Relaxed structures from a DFT study of a free-standing 1.06 nm diameter [100] nanowire of Ta (Im-3m); 16 atoms per repeat

They can include metastable forms, forms that only their symmetry keeps from distorting, and reference structures, such as a clean host or a free molecule. Many lattices were held, and may come from another functional.

A wire (16 Ta atoms), relaxed in PBEsol:
16
Lattice="3.3087 0 0 0 20.9 0 0 -10.45 18.0999" pbc="T F F"
Ta 1.654 4.056 5.669
Ta 0 6.394 5.669
Ta 0 1.966 5.791
Ta 1.654 8.484 5.791
Ta 1.654 1.845 7.881
Ta 0 4.091 7.916
Ta 1.654 6.359 7.916
Ta 0 8.605 7.881
Ta 0 1.845 10.219
Ta 1.654 4.091 10.184
Ta 0 6.359 10.184
Ta 1.654 8.605 10.219
Ta 1.654 1.966 12.309
Ta 0 8.484 12.309
Ta 0 4.056 12.431
Ta 1.654 6.394 12.431

A wire (16 Ta atoms, spin-polarized), relaxed in r2SCAN:
16
Lattice="3.3087 0 0 0 20.9 0 0 -10.45 18.0999" pbc="T F F"
Ta 1.654 4.046 5.639
Ta 0 6.404 5.639
Ta 0 1.939 5.764
Ta 1.654 8.511 5.763
Ta 1.654 1.815 7.871
Ta 0 4.079 7.904
Ta 1.654 6.371 7.904
Ta 0 8.635 7.871
Ta 0 1.815 10.229
Ta 1.654 4.079 10.196
Ta 0 6.371 10.196
Ta 1.654 8.635 10.229
Ta 1.654 1.939 12.336
Ta 0 8.511 12.336
Ta 0 4.046 12.461
Ta 1.654 6.404 12.461
